Relaxed point defects in HoOs2 (P63/mmc)

Each is one defect in a periodic cell, named by the atoms that it adds and removes. Nearby atoms may have rearranged, and its site needn't be the most stable one. Unless it was free, the lattice is the bulk crystal's, which may come from another functional.

One Ho vacancy (Ho15Os32), relaxed in r2SCAN:
47
Lattice="-2.6273 4.5506 -8.8577 -2.6273 4.5506 8.8577 10.5091 0 0" pbc="T T T"
Os -1.28 5.341 -6.675
Os 1.28 5.329 -6.66
Os 3.975 5.329 -6.658
Os 6.539 5.337 -6.672
Ho 0.005 3.037 -5.04
Ho 5.251 3.033 -5.014
Os 7.881 4.544 -4.447
Os 2.631 4.553 -4.44
Ho -0.016 6.083 -3.854
Ho 5.274 6.079 -3.871
Os 0.003 1.567 -2.251
Os -1.269 3.77 -2.251
Os 1.271 3.768 -2.254
Os 5.255 1.564 -2.194
Os 3.976 3.766 -2.22
Os 6.534 3.765 -2.22
Os -2.617 6.118 -2.242
Os 2.622 6.11 -2.22
Ho 5.262 6.072 -0.601
Ho 2.454 1.616 -0.528
Ho 8.059 1.619 -0.52
Ho 0 5.867 -0.528
Os 2.664 4.572 0.006
Os 7.849 4.57 -0.004
Os 5.255 9.063 -0.004
Ho 5.252 3.021 0.573
Ho -2.611 7.594 0.551
Ho 2.615 7.588 0.573
Os 2.616 2.997 2.193
Os 7.892 2.994 2.186
Os -1.269 5.323 2.182
Os 1.276 5.318 2.193
Os 3.983 5.334 2.233
Os 6.526 5.333 2.222
Os 0 7.545 2.198
Os 5.255 7.535 2.222
Ho 0.002 3.035 3.622
Ho 5.252 3.031 3.843
Os 2.635 4.555 4.438
Os 7.876 4.553 4.41
Ho 0.005 6.046 5.004
Ho 5.252 6.066 5.034
Os -1.264 3.776 6.616
Os 1.269 3.767 6.643
Os 6.528 3.776 6.638
Os 3.981 3.769 6.664
Os 2.634 4.554 8.842

One Os vacancy (Ho16Os31), relaxed in r2SCAN:
47
Lattice="-2.6273 4.5506 -8.8577 -2.6273 4.5506 8.8577 10.5091 0 0" pbc="T T T"
Os -1.213 5.265 -6.643
Os 1.232 5.258 -6.643
Os 3.947 5.322 -6.643
Os 6.552 5.334 -6.643
Ho 0.003 3.018 -4.995
Ho 5.254 3.051 -5.019
Os -2.622 4.592 -4.43
Os 2.62 4.633 -4.421
Ho 0.002 6.084 -3.858
Ho 5.253 6.084 -3.862
Os -0.006 1.508 -2.186
Os 5.256 1.485 -2.206
Os 6.506 3.749 -2.214
Os -1.255 3.756 -2.2
Os 1.249 3.761 -2.195
Os 4.006 3.753 -2.209
Os 2.629 6.035 -2.223
Os -2.633 6.059 -2.243
Ho 2.629 1.533 -0.571
Ho 7.881 1.534 -0.567
Ho -0.011 6.098 -0.588
Ho 5.265 6.084 -0.587
Os 0.005 0.041 0.001
Os 5.248 0.083 -0.008
Os -2.616 4.556 0.002
Os 2.623 4.656 0.034
Ho 0.034 3.037 0.596
Ho 5.231 3.049 0.59
Ho -2.625 7.568 0.566
Ho 2.627 7.601 0.59
Os 7.883 2.979 2.214
Os -1.257 5.308 2.214
Os 1.323 5.264 2.214
Os 3.929 5.266 2.214
Os 6.508 5.324 2.214
Os -0.006 7.506 2.214
Os 5.26 7.512 2.214
Ho 0.034 3.037 3.833
Ho 5.231 3.049 3.838
Os -2.616 4.556 4.427
Os 2.623 4.656 4.394
Ho -0.011 6.098 5.017
Ho 5.265 6.084 5.016
Os 6.506 3.749 6.643
Os -1.255 3.756 6.629
Os 1.249 3.761 6.623
Os 4.006 3.753 6.638
